Relaxed structures from a DFT study of interstitial H near the interface of pseudomorphic Si0.5Ge0.5 on Si(001)

They can include metastable forms and reference structures, such as a clean host or a free molecule. Learned potentials proposed many of the starting structures, and made any amorphous part.

A periodic cell (Ge60HSi180, charge +1), relaxed in r2SCAN:
241
Lattice="12.174 0 0 0 12.174 0 0 0 33.1968" pbc="T T T"
Ge 7.907 0.593 0.711
Si 11.587 1.815 0.695
Si 6.672 4.263 0.692
Ge 10.343 5.468 0.688
Ge 1.832 6.668 0.736
Si 5.463 7.961 0.709
Ge 9.115 9.159 0.722
Ge 0.625 10.308 0.72
Si 4.266 11.569 0.746
Si 3.042 3.019 0.75
Ge 0.021 0.017 2.128
Si 3.649 1.205 2.128
Ge 7.247 2.449 2.125
Ge 10.992 3.625 2.116
Si 2.411 4.814 2.128
Ge 6.071 6.106 2.07
Ge 9.782 7.313 2.146
Si 1.224 8.494 2.14
Si 4.889 9.759 2.113
Si 8.477 10.958 2.142
Si 1.858 0.611 3.527
Si 5.441 1.789 3.53
Ge 9.122 3.039 3.533
Si 0.622 4.255 3.533
Ge 4.226 5.473 3.512
Ge 7.895 6.726 3.539
Si 11.631 7.877 3.53
Ge 3.053 9.146 3.521
Si 6.678 10.36 3.523
Ge 10.314 11.554 3.52
Si 0.017 6.061 4.897
Si 3.641 7.302 4.91
Si 7.28 8.559 4.906
Ge 10.986 9.698 4.914
Si 2.46 10.999 4.913
Si 6.075 12.169 4.91
Ge 9.718 1.208 4.998
Ge 1.217 2.424 4.95
Ge 4.856 3.616 4.951
Ge 8.49 4.869 4.972
Si 7.844 0.613 6.333
Ge 1.837 6.657 6.316
Ge 5.468 7.9 6.295
Ge 9.115 9.087 6.327
Ge 0.637 10.415 6.338
Si 4.259 11.592 6.283
Si 11.568 1.812 6.377
Si 3.03 3.052 6.368
Si 6.679 4.217 6.357
Ge 10.386 5.475 6.351
Ge 3.648 1.211 7.744
Si 7.255 2.411 7.719
Si 10.982 3.623 7.724
Si 2.455 4.846 7.748
Ge 1.195 8.519 7.736
Ge 4.844 9.773 7.701
Ge 8.542 10.984 7.724
Si -0.001 0.034 7.783
Ge 6.075 6.048 7.753
Si 9.713 7.276 7.758
Si 5.474 1.859 9.141
Ge 9.121 3.013 9.076
Si 4.238 5.438 9.147
Si 7.913 6.689 9.12
Ge 6.692 10.364 9.146
Si 10.372 11.544 9.138
Si 1.81 0.617 9.156
Ge 0.618 4.237 9.152
Ge 11.52 7.898 9.178
Ge 3.026 9.148 9.174
Ge 9.727 1.179 10.543
Si 4.824 3.634 10.529
Ge 8.508 4.867 10.511
Si 10.907 9.748 10.547
Si 2.393 10.993 10.527
Ge 6.098 0.057 10.568
Si 1.252 2.414 10.561
Si 0.027 6.073 10.557
Ge 3.65 7.258 10.572
Ge 7.304 8.492 10.557
Si 3.036 3.048 11.945
Ge 6.66 4.211 11.94
Ge 10.364 5.486 11.937
Si 9.116 9.176 11.947
Ge 0.577 10.361 11.926
Ge 4.204 11.6 11.938
Si 7.925 0.615 11.997
Ge 11.592 1.803 11.958
Si 1.814 6.632 11.96
Si 5.481 7.876 11.954
Si 3.626 1.256 13.332
Ge 1.209 8.481 13.327
Ge 4.869 9.719 13.319
Si 8.548 10.974 13.34
Si 7.325 2.418 13.366
Ge 10.951 3.649 13.399
Si 2.425 4.842 13.356
Ge 6.044 6.064 13.39
Ge 9.685 7.336 13.352
Si 12.15 12.15 13.371
Ge 1.814 0.613 14.73
Ge 5.455 1.842 14.742
Ge 6.717 10.372 14.741
Si 10.346 11.552 14.736
Si 9.094 3.059 14.768
Si 0.626 4.269 14.751
Si 4.206 5.445 14.781
Si 7.896 6.64 14.76
Ge 11.537 7.94 14.791
Ge 3.053 9.07 14.78
Si 6.032 0.001 16.142
Ge 9.727 1.208 16.143
Ge 7.275 8.467 16.145
Ge 1.213 2.461 16.181
Si 4.855 3.666 16.168
Si 8.508 4.858 16.159
Ge 0.004 6.064 16.183
Si 3.641 7.242 16.182
Si 10.939 9.788 16.168
Ge 2.426 10.945 16.183
Si 7.833 0.641 17.49
Si 6.686 4.262 17.529
Si 10.317 5.453 17.55
Si 9.143 9.072 17.504
Si 11.545 1.839 17.571
Si 3.069 3.053 17.564
Si 1.839 6.685 17.575
Si 5.44 7.875 17.556
Si 0.575 10.336 17.565
Si 4.267 11.564 17.563
Si 8.2 10.844 18.688
Si 0.074 0.03 18.906
Si 3.682 1.227 18.918
Si 7.293 2.441 18.915
Si 10.949 3.655 18.932
Si 2.444 4.864 18.935
Si 6.08 6.07 18.921
Si 9.735 7.285 18.923
Si 1.205 8.512 18.918
Si 4.821 9.71 18.904
H 9.419 11.347 19.575
Si 1.875 0.626 20.299
Si 5.486 1.837 20.292
Si 9.127 3.044 20.278
Si 0.611 4.26 20.286
Si 4.264 5.471 20.296
Si 7.906 6.682 20.278
Si 11.567 7.891 20.277
Si 3.016 9.123 20.291
Si 6.615 10.306 20.312
Si 10.65 11.668 20.521
Si 6.089 0.007 21.646
Si 3.653 7.301 21.649
Si 9.742 1.28 21.718
Si 1.227 2.444 21.654
Si 4.875 3.654 21.662
Si 8.52 4.865 21.651
Si 0.004 6.079 21.655
Si 7.308 8.498 21.653
Si 10.99 9.682 21.701
Si 2.446 10.956 21.654
Si 7.91 0.593 23.027
Si 3.05 3.046 23.019
Si 6.7 4.259 23.018
Si 10.349 5.474 23.011
Si 1.831 6.692 23.014
Si 5.478 7.908 23.016
Si 9.121 9.128 23.025
Si 0.64 10.345 23.042
Si 4.27 11.564 23.018
Si 11.596 1.851 23.051
Si 0.004 0 24.39
Si 3.656 1.217 24.376
Si 7.306 2.432 24.378
Si 10.964 3.671 24.398
Si 2.439 4.87 24.379
Si 6.09 6.084 24.379
Si 9.741 7.297 24.377
Si 1.232 8.51 24.391
Si 4.877 9.735 24.375
Si 8.525 10.951 24.39
Si 1.834 0.61 25.742
Si 5.481 1.822 25.737
Si 9.134 3.038 25.741
Si 0.619 4.271 25.75
Si 4.265 5.475 25.739
Si 7.916 6.691 25.74
Si 11.567 7.912 25.74
Si 3.056 9.128 25.742
Si 6.696 10.341 25.743
Si 10.351 11.563 25.746
Si 9.742 1.215 27.105
Si 1.223 2.438 27.1
Si 4.874 3.648 27.098
Si 8.523 4.863 27.101
Si 0.003 6.093 27.109
Si 3.657 7.299 27.099
Si 7.307 8.515 27.101
Si 10.958 9.736 27.104
Si 2.441 10.955 27.096
Si 6.088 12.17 27.097
Si 7.911 0.604 28.459
Si 11.573 1.825 28.46
Si 3.049 3.044 28.459
Si 6.698 4.252 28.462
Si 10.349 5.474 28.462
Si 1.831 6.701 28.464
Si 5.48 7.903 28.456
Si 9.129 9.128 28.462
Si 0.616 10.35 28.455
Si 4.263 11.563 28.457
Si 0.013 0 29.818
Si 3.653 1.215 29.817
Si 7.3 2.425 29.825
Si 10.962 3.648 29.822
Si 2.442 4.872 29.819
Si 6.083 6.077 29.819
Si 9.732 7.298 29.819
Si 1.221 8.53 29.819
Si 4.87 9.731 29.807
Si 8.52 10.957 29.821
Si 1.838 0.603 31.189
Si 5.467 1.824 31.186
Si 9.132 3.033 31.176
Si 0.621 4.252 31.176
Si 4.261 5.476 31.19
Si 7.901 6.691 31.179
Si 11.562 7.915 31.165
Si 3.051 9.131 31.177
Si 6.686 10.345 31.171
Si 10.357 11.569 31.167
Si 9.766 1.216 32.537
Si 8.487 4.85 32.523
Si 0.006 6.087 32.506
Si 3.668 7.315 32.54
Si 7.279 8.519 32.531
Si 10.955 9.742 32.516
Si 2.472 10.955 32.547
Si 6.057 12.16 32.533
Si 1.236 2.431 32.55
Si 4.846 3.644 32.556

A periodic cell (Ge60HSi180, charge +1), relaxed in r2SCAN:
241
Lattice="12.174 0 0 0 12.174 0 0 0 33.1968" pbc="T T T"
Ge 7.908 0.598 0.707
Si 11.588 1.821 0.692
Si 3.043 3.025 0.746
Si 6.672 4.269 0.689
Ge 10.343 5.475 0.685
Ge 1.832 6.674 0.732
Si 5.463 7.967 0.705
Ge 9.116 9.165 0.718
Ge 0.626 10.315 0.717
Si 4.266 11.575 0.741
Ge 0.023 0.024 2.124
Si 3.651 1.21 2.124
Ge 7.249 2.455 2.121
Ge 10.995 3.631 2.112
Si 2.413 4.819 2.124
Ge 6.073 6.112 2.067
Ge 9.783 7.319 2.143
Si 1.227 8.5 2.137
Si 4.891 9.765 2.109
Si 8.479 10.964 2.139
Si 1.862 0.615 3.523
Si 5.444 1.793 3.526
Ge 9.126 3.043 3.529
Si 0.625 4.259 3.529
Ge 4.229 5.477 3.509
Ge 7.898 6.73 3.535
Si 11.634 7.881 3.527
Ge 3.056 9.15 3.518
Si 6.681 10.364 3.519
Ge 10.317 11.558 3.516
Ge 1.223 2.428 4.947
Ge 4.862 3.62 4.947
Si 0.022 6.066 4.894
Si 3.646 7.306 4.907
Si 7.285 8.563 4.902
Ge 10.991 9.702 4.911
Si 2.465 11.004 4.91
Si 6.079 12.173 4.905
Ge 9.723 1.212 4.995
Ge 8.496 4.873 4.968
Si 7.85 0.615 6.328
Ge 10.393 5.477 6.348
Ge 1.843 6.66 6.313
Ge 5.473 7.903 6.291
Ge 9.121 9.089 6.323
Ge 0.643 10.417 6.334
Si 4.265 11.596 6.279
Si 11.575 1.815 6.374
Si 3.036 3.055 6.364
Si 6.686 4.219 6.353
Ge 3.657 1.214 7.74
Si 7.263 2.413 7.714
Si 10.991 3.625 7.722
Si 2.463 4.849 7.744
Ge 6.084 6.05 7.749
Ge 1.203 8.522 7.733
Ge 4.852 9.776 7.697
Ge 8.55 10.986 7.72
Si 0.007 0.036 7.779
Si 9.72 7.278 7.754
Si 5.484 1.86 9.138
Ge 9.13 3.012 9.072
Ge 0.63 4.236 9.149
Si 4.248 5.439 9.142
Si 7.922 6.691 9.117
Ge 6.7 10.365 9.142
Si 10.381 11.546 9.134
Si 1.82 0.616 9.152
Ge 11.528 7.9 9.173
Ge 3.035 9.149 9.171
Ge 9.739 1.18 10.541
Si 4.836 3.636 10.525
Ge 8.518 4.866 10.506
Si 10.918 9.75 10.542
Si 2.405 10.995 10.526
Ge 6.11 0.058 10.564
Si 1.265 2.412 10.559
Si 0.038 6.074 10.55
Ge 3.664 7.26 10.566
Ge 7.315 8.494 10.553
Si 3.053 3.039 11.942
Ge 6.671 4.214 11.938
Ge 10.375 5.484 11.929
Si 1.828 6.631 11.95
Si 9.127 9.178 11.943
Ge 0.587 10.363 11.922
Ge 4.218 11.599 11.937
Si 7.937 0.614 11.994
Ge 11.605 1.802 11.956
Si 5.493 7.877 11.952
Si 3.649 1.251 13.338
Si 2.434 4.836 13.342
Ge 9.698 7.333 13.342
Ge 1.226 8.48 13.315
Ge 4.887 9.72 13.32
Si 8.564 10.976 13.339
Si 7.336 2.418 13.361
Ge 10.962 3.648 13.394
Ge 6.061 6.069 13.39
Si 12.161 12.15 13.372
Ge 1.83 0.612 14.727
Si 0.64 4.266 14.744
Ge 6.736 10.371 14.743
Si 10.359 11.553 14.74
Ge 5.484 1.827 14.754
Si 9.103 3.058 14.761
Si 4.216 5.433 14.764
Si 7.913 6.652 14.763
Ge 11.554 7.934 14.772
Ge 3.066 9.073 14.773
Ge 9.73 1.215 16.144
Si 8.52 4.858 16.149
Ge 1.221 2.459 16.176
Si 4.866 3.66 16.159
Ge 0.015 6.063 16.173
Si 3.643 7.227 16.157
Ge 7.321 8.484 16.157
Si 10.967 9.774 16.151
Ge 2.444 10.946 16.184
Si 6.087 12.17 16.166
Si 7.883 0.599 17.539
Si 6.694 4.257 17.516
Si 10.329 5.447 17.538
Si 5.457 7.845 17.509
Si 9.182 9.106 17.519
Si 11.556 1.828 17.561
Si 3.078 3.051 17.555
Si 1.848 6.689 17.567
Si 0.586 10.349 17.558
Si 4.296 11.572 17.552
Si 4.824 9.677 18.845
Si 12.168 0.004 18.916
Si 3.652 1.214 18.917
Si 7.311 2.439 18.899
Si 10.95 3.646 18.918
Si 2.444 4.864 18.924
Si 6.09 6.064 18.908
Si 9.762 7.287 18.9
Si 1.215 8.522 18.909
Si 8.583 10.947 18.855
Si 6.801 10.023 20.043
Si 1.819 0.622 20.275
Si 5.454 1.917 20.258
Si 9.128 3.038 20.276
Si 0.607 4.261 20.274
Si 4.258 5.499 20.28
Si 7.934 6.655 20.254
Si 11.574 7.898 20.276
Si 3.035 9.136 20.282
Si 10.352 11.559 20.289
H 6.331 11.263 20.918
Si 9.74 1.22 21.635
Si 1.211 2.442 21.641
Si 8.53 4.854 21.645
Si 0.004 6.082 21.644
Si 3.643 7.315 21.642
Si 10.965 9.728 21.634
Si 2.425 10.972 21.631
Si 4.854 3.702 21.668
Si 7.334 8.441 21.67
Si 5.984 0.312 21.87
Si 11.562 1.831 23.006
Si 3.028 3.059 23.011
Si 6.699 4.28 23.014
Si 10.351 5.481 23.005
Si 1.822 6.702 23.008
Si 5.464 7.917 23.006
Si 9.147 9.134 23.007
Si 0.608 10.352 23.003
Si 7.96 0.647 23.066
Si 4.195 11.581 23.065
Si 12.167 0.005 24.366
Si 3.623 1.255 24.404
Si 7.305 2.474 24.404
Si 10.956 3.659 24.37
Si 2.429 4.882 24.375
Si 6.086 6.101 24.379
Si 9.742 7.305 24.372
Si 1.215 8.528 24.366
Si 4.876 9.744 24.377
Si 8.517 10.947 24.381
Si 1.802 0.622 25.748
Si 5.473 1.837 25.744
Si 0.604 4.272 25.734
Si 4.258 5.484 25.733
Si 7.915 6.705 25.736
Si 11.565 7.922 25.733
Si 3.039 9.136 25.727
Si 6.692 10.353 25.743
Si 10.347 11.57 25.734
Si 9.142 3.061 25.751
Si 6.083 0.007 27.096
Si 9.738 1.222 27.099
Si 1.207 2.453 27.102
Si 4.868 3.663 27.101
Si 8.522 4.882 27.105
Si 12.17 6.097 27.097
Si 3.648 7.311 27.089
Si 7.303 8.525 27.098
Si 10.953 9.745 27.096
Si 2.433 10.964 27.088
Si 5.473 7.912 28.449
Si 0.61 10.357 28.449
Si 7.908 0.614 28.455
Si 11.563 1.834 28.461
Si 3.041 3.053 28.457
Si 6.695 4.264 28.461
Si 10.348 5.488 28.462
Si 1.824 6.706 28.455
Si 9.126 9.139 28.459
Si 4.255 11.571 28.451
Si 0.011 0.008 29.814
Si 3.648 1.223 29.812
Si 7.298 2.434 29.822
Si 10.956 3.658 29.82
Si 2.437 4.881 29.815
Si 6.078 6.089 29.815
Si 9.73 7.311 29.818
Si 1.217 8.536 29.812
Si 4.866 9.739 29.802
Si 8.518 10.966 29.818
Si 1.836 0.609 31.185
Si 5.465 1.831 31.181
Si 9.129 3.042 31.175
Si 0.618 4.259 31.172
Si 4.258 5.484 31.186
Si 7.898 6.701 31.175
Si 11.561 7.924 31.163
Si 3.048 9.137 31.171
Si 6.683 10.352 31.166
Si 10.355 11.577 31.164
Si 9.765 1.224 32.533
Si 1.235 2.438 32.546
Si 8.484 4.859 32.52
Si 0.005 6.095 32.503
Si 3.667 7.322 32.536
Si 7.277 8.527 32.528
Si 10.955 9.751 32.514
Si 2.471 10.961 32.543
Si 6.056 12.168 32.528
Si 4.846 3.651 32.551

A periodic cell (Ge60HSi180, net moment 1 μB), relaxed in r2SCAN:
241
Lattice="12.174 0 0 0 12.174 0 0 0 33.1968" pbc="T T T"
Ge 7.91 0.592 0.705
Si 11.59 1.815 0.69
Si 3.045 3.02 0.745
Si 6.677 4.262 0.687
Ge 10.345 5.469 0.681
Ge 1.833 6.668 0.729
Si 5.465 7.962 0.701
Ge 9.116 9.159 0.715
Ge 0.626 10.307 0.715
Si 4.267 11.569 0.739
Ge 0.024 0.019 2.123
Si 3.653 1.206 2.123
Ge 7.252 2.45 2.12
Ge 10.996 3.627 2.111
Si 2.414 4.816 2.122
Ge 6.074 6.107 2.064
Ge 9.785 7.315 2.139
Si 1.227 8.495 2.135
Si 4.892 9.76 2.107
Si 8.48 10.959 2.137
Si 1.862 0.615 3.522
Si 5.444 1.792 3.525
Ge 9.126 3.043 3.529
Si 0.625 4.259 3.528
Ge 4.228 5.477 3.507
Ge 7.898 6.73 3.534
Si 11.633 7.881 3.526
Ge 3.055 9.15 3.516
Si 6.681 10.363 3.518
Ge 10.317 11.557 3.515
Si 6.079 0 4.905
Ge 1.222 2.429 4.946
Ge 4.86 3.621 4.946
Si 0.021 6.067 4.893
Si 3.646 7.307 4.906
Si 7.284 8.565 4.901
Ge 10.991 9.703 4.911
Si 2.465 11.005 4.909
Ge 9.723 1.213 4.995
Ge 8.495 4.874 4.967
Si 7.847 0.621 6.329
Ge 10.39 5.482 6.348
Ge 1.841 6.665 6.312
Ge 5.471 7.909 6.291
Ge 9.119 9.095 6.323
Ge 0.643 10.423 6.333
Si 4.264 11.601 6.28
Si 11.573 1.82 6.374
Si 3.034 3.06 6.364
Si 6.682 4.225 6.353
Ge 3.654 1.22 7.742
Si 7.258 2.42 7.714
Si 10.987 3.632 7.722
Si 2.46 4.855 7.744
Ge 6.08 6.058 7.749
Ge 1.203 8.53 7.733
Ge 4.85 9.782 7.699
Ge 8.547 10.993 7.721
Si 0.005 0.043 7.781
Si 9.717 7.285 7.754
Si 5.48 1.871 9.141
Ge 9.123 3.026 9.071
Ge 0.624 4.247 9.15
Si 4.242 5.452 9.144
Si 7.918 6.702 9.117
Ge 6.696 10.376 9.145
Si 10.377 11.557 9.135
Si 1.816 0.628 9.155
Ge 11.525 7.913 9.171
Ge 3.033 9.159 9.173
Ge 9.73 1.194 10.537
Si 4.83 3.65 10.527
Ge 8.512 4.881 10.508
Si 0.035 6.089 10.548
Si 10.914 9.762 10.544
Si 2.401 11.006 10.528
Ge 6.104 0.07 10.568
Si 1.26 2.426 10.562
Ge 3.658 7.272 10.572
Ge 7.31 8.506 10.556
Si 3.047 3.061 11.947
Ge 6.664 4.234 11.941
Ge 10.37 5.51 11.926
Si 9.121 9.195 11.946
Ge 0.583 10.375 11.925
Ge 4.211 11.614 11.941
Si 7.931 0.631 11.996
Ge 11.593 1.821 11.951
Si 1.819 6.648 11.956
Si 5.488 7.894 11.957
Si 3.642 1.272 13.338
Ge 9.69 7.354 13.349
Ge 1.214 8.495 13.327
Ge 4.88 9.736 13.326
Si 8.556 10.993 13.342
Si 7.33 2.439 13.36
Ge 10.96 3.677 13.385
Si 2.432 4.86 13.354
Ge 6.056 6.089 13.398
Si 12.144 12.168 13.362
Ge 1.808 0.639 14.71
Si 9.102 3.093 14.747
Si 0.632 4.288 14.747
Ge 6.727 10.395 14.749
Si 10.351 11.571 14.742
Ge 5.478 1.848 14.756
Si 4.213 5.463 14.78
Si 7.906 6.678 14.774
Ge 11.537 7.959 14.789
Ge 3.057 9.09 14.778
Ge 9.731 1.254 16.118
Si 6.078 0.02 16.171
Ge 1.214 2.478 16.175
Si 4.863 3.682 16.165
Si 8.514 4.881 16.152
Ge 0.007 6.082 16.18
Si 3.652 7.261 16.183
Ge 7.31 8.51 16.17
Si 10.937 9.796 16.175
Ge 2.412 10.975 16.159
Si 7.895 0.647 17.514
Si 6.691 4.286 17.524
Si 10.32 5.465 17.549
Si 5.459 7.903 17.549
Si 4.252 11.604 17.523
Si 11.551 1.84 17.559
Si 3.07 3.069 17.556
Si 1.845 6.706 17.571
Si 9.145 9.144 17.556
Si 0.575 10.363 17.556
Si 4.801 9.758 18.846
Si 12.161 0.013 18.917
Si 3.653 1.237 18.912
Si 7.295 2.457 18.897
Si 10.943 3.653 18.922
Si 2.44 4.879 18.926
Si 6.081 6.092 18.916
Si 9.751 7.309 18.91
Si 1.212 8.535 18.913
Si 8.551 11.016 18.85
Si 6.576 10.683 20.017
Si 1.822 0.622 20.269
Si 5.464 1.886 20.271
Si 9.129 3.012 20.276
Si 0.606 4.259 20.275
Si 4.258 5.498 20.285
Si 7.945 6.616 20.262
Si 11.574 7.896 20.279
Si 3.034 9.151 20.281
Si 10.343 11.559 20.284
H 7.005 9.438 20.966
Si 6.058 0.085 21.643
Si 9.74 1.2 21.645
Si 1.214 2.437 21.638
Si 8.537 4.823 21.648
Si 0.008 6.076 21.647
Si 3.651 7.32 21.635
Si 10.957 9.723 21.63
Si 2.425 10.971 21.637
Si 4.86 3.685 21.652
Si 7.421 8.181 21.895
Si 7.916 0.594 23.002
Si 11.567 1.817 23.002
Si 3.04 3.042 23.002
Si 6.699 4.25 23.011
Si 10.357 5.463 23.008
Si 1.834 6.691 23.005
Si 0.605 10.341 22.999
Si 4.257 11.561 22.995
Si 5.445 7.856 23.068
Si 9.197 9.099 23.07
Si 3.652 1.212 24.361
Si 7.306 2.419 24.366
Si 10.963 3.64 24.37
Si 2.437 4.863 24.369
Si 6.081 6.044 24.408
Si 9.776 7.269 24.407
Si 1.222 8.516 24.364
Si 4.878 9.74 24.363
Si 8.518 10.944 24.369
Si 12.172 12.165 24.363
Si 1.827 0.601 25.722
Si 5.478 1.812 25.725
Si 9.133 3.031 25.727
Si 0.613 4.254 25.731
Si 7.921 6.679 25.74
Si 3.049 9.123 25.72
Si 6.698 10.334 25.732
Si 10.348 11.556 25.727
Si 4.253 5.444 25.755
Si 11.595 7.895 25.756
Si 9.742 1.207 27.092
Si 1.223 2.427 27.087
Si 4.87 3.623 27.105
Si 8.526 4.852 27.098
Si 0.018 6.071 27.11
Si 3.653 7.293 27.086
Si 7.308 8.507 27.093
Si 10.96 9.731 27.092
Si 2.439 10.949 27.08
Si 6.087 12.162 27.087
Si 7.911 0.599 28.448
Si 11.572 1.818 28.448
Si 5.478 7.896 28.445
Si 0.616 10.346 28.444
Si 4.261 11.555 28.445
Si 3.044 3.026 28.459
Si 6.699 4.242 28.457
Si 10.353 5.466 28.456
Si 1.84 6.688 28.462
Si 9.131 9.124 28.452
Si 3.651 1.202 29.814
Si 7.303 2.417 29.819
Si 10.965 3.641 29.814
Si 2.449 4.862 29.817
Si 6.083 6.072 29.809
Si 9.734 7.294 29.81
Si 1.221 8.524 29.809
Si 4.87 9.725 29.797
Si 8.521 10.953 29.812
Si 0.015 12.17 29.81
Si 1.837 0.596 31.186
Si 5.468 1.818 31.179
Si 9.134 3.029 31.169
Si 0.624 4.248 31.17
Si 4.266 5.47 31.186
Si 7.902 6.689 31.169
Si 11.563 7.913 31.158
Si 3.051 9.127 31.169
Si 6.686 10.342 31.162
Si 10.358 11.567 31.159
Si 9.769 1.214 32.531
Si 1.239 2.429 32.545
Si 8.489 4.849 32.515
Si 0.009 6.086 32.498
Si 3.67 7.312 32.533
Si 7.28 8.517 32.523
Si 10.957 9.741 32.509
Si 2.473 10.95 32.542
Si 6.059 12.157 32.526
Si 4.851 3.639 32.551
